Relaxed point defects in Mn2InN (Cmcm)

Each is one defect in a periodic cell, named by the atoms that it adds and removes. Nearby atoms may have rearranged, and its site needn't be the most stable one. Unless it was free, the lattice is the bulk crystal's, which may come from another functional.

One In vacancy (In15Mn32N16, net moment 0.2 μB), relaxed in r2SCAN:
63
Lattice="5.9882 0.1106 -8.0453 -5.9882 -0.1106 -8.0453 -4.2983 9.7586 0" pbc="T T T"
N -1.39 4.081 -15.091
Mn -2.822 5.547 -15.092
In -1.458 1.116 -13.081
In 1.537 1.163 -13.096
Mn -1.461 4.251 -13.085
N -2.896 5.708 -13.08
Mn -4.352 7.066 -13.089
Mn -1.369 7.122 -13.051
Mn -2.961 2.676 -11.183
Mn 0.073 2.728 -11.101
N -4.4 4.047 -11.075
N -1.41 4.036 -11.063
N 1.6 4.141 -11.071
Mn -5.83 5.504 -11.07
Mn -2.831 5.531 -11.066
Mn 0.166 5.599 -11.066
In -5.822 8.693 -11.059
In -2.833 8.684 -11.055
In -4.268 1.152 -9.086
In 1.421 1.169 -9.056
In 4.558 1.221 -9.057
Mn -4.442 4.206 -9.06
Mn -1.471 4.248 -9.062
Mn 1.526 4.301 -9.058
N -2.9 5.711 -9.057
N 0.095 5.767 -9.058
Mn -4.352 7.088 -9.092
Mn 1.636 7.179 -9.06
N -5.876 5.698 -9.047
Mn -7.33 7.041 -9.022
Mn -1.366 7.123 -9.035
In -1.492 -0.01 -8.056
Mn -5.919 2.613 -7.07
Mn 0.047 2.697 -7.078
N -1.408 4.039 -7.058
N 1.587 4.122 -7.051
Mn -2.933 2.649 -7.012
Mn 3.056 2.78 -7.043
N -4.384 4.026 -7.047
Mn -5.813 5.489 -7.042
Mn -2.842 5.531 -7.044
Mn 0.158 5.592 -7.049
In -8.707 8.57 -7.05
In -3.013 8.588 -7.02
In 0.134 8.739 -7.048
In -1.462 1.041 -5.05
In 1.517 1.138 -5.072
Mn -4.453 4.208 -5.039
Mn -1.453 4.234 -5.035
Mn 1.52 4.311 -5.042
N -5.875 5.703 -5.042
N -2.885 5.691 -5.03
N 0.096 5.767 -5.039
Mn -1.363 7.119 -5.042
Mn -4.322 7.063 -4.924
Mn -2.932 2.672 -3.019
Mn 0.067 2.729 -3.017
N -1.392 4.081 -3.02
Mn -2.815 5.538 -3.018
In -5.825 8.623 -3.023
In -2.813 8.707 -2.986
Mn -1.453 4.256 -1.01
N -2.882 5.726 -1.008
